Relaxed point defects in Li2CdSiSe4 (P-421m)

Each is one defect in a periodic cell, named by the atoms that it adds and removes. Nearby atoms may have rearranged, and its site needn't be the most stable one. Unless it was free, the lattice is the bulk crystal's, which may come from another functional.

Ag in place of one Cd atom (AgCd7Li16Se32Si8, charge -1), relaxed in r2SCAN:
64
Lattice="-11.9514 0 0 0 -11.9514 0 -5.9757 -5.9757 10.9678" pbc="T T T"
Ag -11.948 -11.945 0.003
Cd -2.941 -9.001 0.043
Cd -11.947 -5.973 0
Cd -8.986 -2.948 0.031
Se -7.345 -10.324 1.561
Se -1.325 -10.336 1.59
Se -10.58 -7.605 1.564
Se -4.61 -7.605 1.567
Se -1.365 -4.356 1.575
Se -7.331 -4.35 1.565
Se -10.614 -1.621 1.572
Se -4.595 -1.632 1.562
Li -9.028 -11.97 2.934
Li -2.929 -11.945 2.943
Si -11.967 -8.967 2.893
Si -5.977 -8.971 2.886
Si -11.915 -2.991 2.885
Si -5.965 -2.984 2.885
Li -8.968 -5.991 2.955
Li -2.991 -5.973 2.974
Se -13.264 -13.632 4.101
Se -7.304 -13.601 4.07
Se -10.613 -10.274 4.11
Se -4.642 -10.304 4.078
Se -13.275 -7.612 4.097
Se -7.3 -7.638 4.091
Se -10.609 -4.344 4.095
Se -4.645 -4.31 4.102
Li -14.93 -14.927 5.498
Li -11.957 -11.944 5.465
Li -5.991 -11.947 5.475
Li -8.97 -8.944 5.505
Li -2.986 -8.945 5.461
Li -11.958 -5.966 5.485
Li -5.989 -5.968 5.49
Li -8.966 -2.983 5.464
Se -10.289 -13.27 6.871
Se -4.328 -13.271 6.88
Se -13.614 -10.613 6.866
Se -7.626 -10.614 6.886
Se -10.318 -7.297 6.875
Se -4.294 -7.286 6.85
Se -13.582 -4.627 6.872
Se -7.657 -4.645 6.859
Li -5.96 -14.989 8.009
Li -11.936 -14.931 8.004
Li -11.961 -8.952 7.995
Li -5.991 -8.888 8.007
Si -14.949 -11.935 8.071
Si -8.959 -11.948 8.079
Si -8.962 -5.992 8.083
Si -14.942 -5.934 8.072
Se -16.315 -16.586 9.378
Se -10.324 -16.552 9.402
Se -13.585 -13.3 9.393
Se -7.604 -13.321 9.399
Se -16.3 -10.567 9.394
Se -10.323 -10.583 9.396
Se -13.581 -7.333 9.389
Se -7.588 -7.302 9.385
Cd -14.973 -14.971 10.922
Cd -8.91 -8.93 10.929
Cd -11.946 -11.952 10.963
Cd -11.949 -5.978 10.96

Ag in place of one Cd atom (AgCd7Li16Se32Si8, charge +1), relaxed in r2SCAN:
64
Lattice="-11.9514 0 0 0 -11.9514 0 -5.9757 -5.9757 10.9678" pbc="T T T"
Cd -6.063 -0.046 0.013
Cd -5.979 -6.005 0.088
Cd -11.95 -6.012 0.157
Se -10.35 -1.543 1.301
Se -1.323 -4.155 1.525
Se -4.659 -1.723 1.471
Se -7.334 -10.323 1.584
Se -10.662 -7.805 1.632
Se -4.537 -7.639 1.625
Se -7.395 -4.417 1.63
Se -1.169 -10.954 2.041
Si -11.765 -2.735 2.563
Li -8.91 -11.989 2.942
Si -6.015 -8.946 2.918
Si -5.981 -3.037 2.865
Li -3.553 -11.987 2.991
Li -2.856 -5.977 2.985
Si -11.818 -9.179 3.137
Li -9.121 -5.927 3.109
Se -13.055 -12.878 3.53
Se -7.323 -7.554 4.042
Se -4.594 -4.356 4.019
Se -7.243 -13.61 4.074
Se -13.265 -7.805 4.119
Se -4.753 -10.232 4.223
Se -10.853 -3.969 4.167
Se -10.367 -10.335 4.338
Li -8.941 -14.835 5.45
Li -12.006 -5.991 5.385
Li -6.039 -11.956 5.55
Li -5.973 -5.945 5.473
Li -14.966 -8.98 5.568
Li -8.771 -8.887 5.609
Li -11.812 -11.846 5.711
Li -3.228 -3.139 5.687
Se -10.292 -7.265 6.741
Se -13.597 -4.667 6.796
Se -7.67 -4.585 6.791
Se -4.328 -13.262 6.87
Se -13.627 -10.63 6.926
Se -4.34 -7.293 6.856
Se -10.255 -13.336 6.988
Se -7.585 -10.628 7.001
Li -11.896 -8.939 7.908
Li -12.011 -14.989 7.994
Li -5.995 -14.957 7.986
Si -8.955 -5.972 7.974
Si -14.965 -5.946 8.038
Si -14.935 -11.987 8.117
Si -8.954 -11.944 8.15
Li -5.932 -8.915 8.085
Se -10.434 -16.664 9.315
Se -16.292 -16.511 9.313
Se -13.535 -7.334 9.28
Se -7.585 -7.244 9.303
Se -13.551 -13.341 9.422
Se -10.369 -10.612 9.422
Se -7.576 -13.321 9.479
Se -16.318 -10.681 9.455
Cd -9.326 -14.819 10.643
Cd -14.773 -9.058 10.808
Cd -8.921 -8.892 10.775
Ag -5.925 -5.926 10.832
Cd -14.944 -14.985 10.94

Ag in place of one Cd atom (AgCd7Li16Se32Si8, charge +3), relaxed in r2SCAN:
64
Lattice="-11.9514 0 0 0 -11.9514 0 -5.9757 -5.9757 10.9678" pbc="T T T"
Cd -5.987 -5.98 0.125
Cd -11.933 -6.023 0.225
Se -4.647 -1.689 1.449
Se -10.268 -1.466 1.419
Se -1.298 -4.094 1.493
Se -7.336 -10.356 1.576
Se -10.657 -7.879 1.62
Se -4.55 -7.642 1.629
Se -7.402 -4.363 1.63
Se -1.199 -11.049 2.049
Si -11.777 -2.71 2.591
Si -5.951 -3.018 2.847
Si -6.035 -8.949 2.895
Li -2.854 -5.974 2.925
Li -3.605 -12.027 3.049
Li -9.101 -5.926 3.046
Li -8.815 -11.925 3.07
Si -11.8 -9.222 3.129
Se -13.07 -12.909 3.588
Se -7.346 -7.55 4.003
Se -4.557 -4.351 3.97
Se -7.165 -13.59 4.114
Se -13.308 -7.883 4.064
Se -10.82 -3.969 4.147
Se -4.79 -10.224 4.242
Se -10.393 -10.354 4.397
Li -12.066 -6.025 5.344
Li -8.945 -14.747 5.426
Li -5.957 -5.938 5.391
Li -14.948 -9.059 5.555
Li -8.755 -8.869 5.58
Li -3.247 -3.123 5.649
Li -6.016 -11.944 5.654
Li -11.829 -11.874 5.753
Se -10.283 -7.267 6.735
Se -7.687 -4.574 6.689
Se -4.334 -7.319 6.775
Se -13.61 -4.641 6.785
Se -10.218 -13.302 7.019
Se -4.33 -13.32 6.976
Se -13.667 -10.697 6.952
Se -7.592 -10.558 7.049
Li -11.904 -8.98 7.876
Si -8.987 -5.893 7.918
Li -12.032 -14.941 7.976
Li -6.153 -14.908 7.968
Si -14.932 -6.007 7.961
Li -5.825 -8.962 8.071
Si -14.937 -12.028 8.214
Si -8.949 -11.896 8.202
Se -16.354 -16.632 9.25
Se -13.525 -7.348 9.239
Se -7.555 -7.149 9.23
Se -10.448 -16.628 9.266
Se -13.554 -13.385 9.492
Se -7.572 -13.27 9.513
Se -16.316 -10.692 9.514
Se -10.373 -10.564 9.455
Cd -9.369 -14.766 10.608
Cd -14.781 -9.015 10.809
Cd -8.899 -8.812 10.756
Cd -14.975 -15.092 10.916
Ag -17.826 -6.03 10.898
Cd -12.028 -6.015 10.942

Ag in place of one Cd atom (AgCd7Li16Se32Si8, charge -3), relaxed in r2SCAN:
64
Lattice="-11.9514 0 0 0 -11.9514 0 -5.9757 -5.9757 10.9678" pbc="T T T"
Cd -9.007 -9.213 0.037
Cd -8.923 -2.912 0.04
Cd -6.142 -11.945 0.073
Cd -2.976 -8.826 0.132
Cd -5.793 -6.013 0.057
Se -7.833 -10.838 1.638
Se -1.299 -10.308 1.55
Se -10.584 -7.645 1.563
Se -4.059 -7.045 1.61
Se -7.291 -4.352 1.559
Se -1.355 -4.365 1.552
Se -4.631 -1.666 1.55
Se -10.577 -1.594 1.568
Si -5.969 -8.978 2.406
Si -11.907 -2.98 2.825
Li -2.975 -11.863 2.898
Si -11.969 -8.978 2.918
Si -5.959 -3.003 2.927
Li -8.891 -6.054 2.961
Li -9.194 -12.173 3.193
Li -2.748 -5.737 3.205
Se -4.666 -10.293 3.922
Se -13.276 -13.62 4.04
Se -7.262 -7.689 3.961
Se -10.602 -4.35 4.041
Se -7.272 -13.662 4.188
Se -10.666 -10.272 4.208
Se -13.237 -7.646 4.195
Se -4.652 -4.281 4.213
Li -5.861 -11.893 5.39
Li -3.053 -9.074 5.365
Li -8.898 -8.876 5.403
Li -6.06 -6.063 5.401
Li -14.903 -14.873 5.512
Li -12.01 -11.98 5.487
Li -11.904 -5.957 5.487
Li -8.982 -3.051 5.483
Se -10.297 -13.303 6.839
Se -7.606 -10.62 6.789
Se -4.302 -7.331 6.769
Se -13.574 -4.64 6.838
Se -4.294 -13.274 6.938
Se -13.622 -10.663 6.923
Se -10.298 -7.275 6.901
Se -7.684 -4.682 6.904
Li -5.968 -14.99 7.903
Li -11.959 -8.958 7.884
Si -8.934 -11.945 8.002
Li -6.014 -8.891 7.966
Si -14.958 -5.982 8.005
Li -11.949 -14.95 8.104
Si -14.921 -11.975 8.179
Si -8.99 -5.984 8.171
Se -16.35 -16.597 9.24
Se -7.572 -13.344 9.276
Se -10.335 -10.565 9.252
Se -13.565 -7.382 9.277
Se -7.616 -7.325 9.449
Se -16.294 -10.583 9.464
Se -10.333 -16.556 9.553
Se -13.585 -13.331 9.558
Ag -17.87 -17.9 10.942
Cd -8.988 -9.014 10.927
Cd -6.017 -12.028 10.965

Ag in place of one Cd atom (AgCd7Li16Se32Si8, charge +2, atomic moments summing to 0.7 μB), loosely relaxed in r2SCAN:
64
Lattice="-11.9514 0 0 0 -11.9514 0 -5.9757 -5.9757 10.9678" pbc="T T T"
Cd -6.054 -0.041 0
Cd -5.983 -5.991 0.096
Cd -11.947 -6.014 0.183
Se -10.287 -1.503 1.366
Se -1.305 -4.12 1.51
Se -4.657 -1.715 1.456
Se -7.334 -10.339 1.58
Se -10.668 -7.848 1.611
Se -4.548 -7.632 1.628
Se -7.403 -4.398 1.628
Se -1.194 -11.018 2.07
Si -11.765 -2.719 2.576
Si -6.025 -8.945 2.909
Si -5.971 -3.035 2.856
Li -8.851 -11.956 3.014
Li -3.593 -12.033 3.04
Li -2.853 -5.974 2.951
Si -11.813 -9.192 3.131
Li -9.124 -5.936 3.068
Se -13.067 -12.911 3.576
Se -7.34 -7.55 4.02
Se -4.578 -4.36 3.99
Se -7.206 -13.606 4.093
Se -13.282 -7.836 4.099
Se -4.768 -10.229 4.225
Se -10.831 -3.972 4.151
Se -10.384 -10.342 4.357
Li -8.939 -14.787 5.444
Li -12.028 -6.002 5.377
Li -5.972 -5.943 5.427
Li -6.03 -11.947 5.589
Li -14.958 -9.024 5.553
Li -8.764 -8.877 5.587
Li -11.824 -11.855 5.725
Li -3.246 -3.135 5.663
Se -7.67 -4.569 6.744
Se -10.277 -7.267 6.754
Se -4.337 -7.312 6.81
Se -13.608 -4.649 6.799
Se -4.338 -13.296 6.921
Se -13.646 -10.663 6.941
Se -10.244 -13.313 7
Se -7.587 -10.589 7.019
Li -11.899 -8.963 7.896
Si -8.967 -5.914 7.946
Li -12.015 -14.961 7.989
Li -6.077 -14.932 7.984
Si -14.941 -5.997 7.992
Li -5.88 -8.937 8.075
Si -14.942 -12.007 8.156
Si -8.954 -11.915 8.166
Se -16.328 -16.595 9.277
Se -10.441 -16.644 9.297
Se -13.524 -7.342 9.262
Se -7.555 -7.173 9.268
Se -10.362 -10.578 9.44
Se -13.561 -13.365 9.453
Se -7.577 -13.29 9.489
Se -16.319 -10.684 9.481
Cd -9.355 -14.777 10.625
Cd -14.77 -9.046 10.801
Cd -8.9 -8.841 10.768
Cd -14.959 -15.045 10.93
Ag -17.838 -5.972 10.899
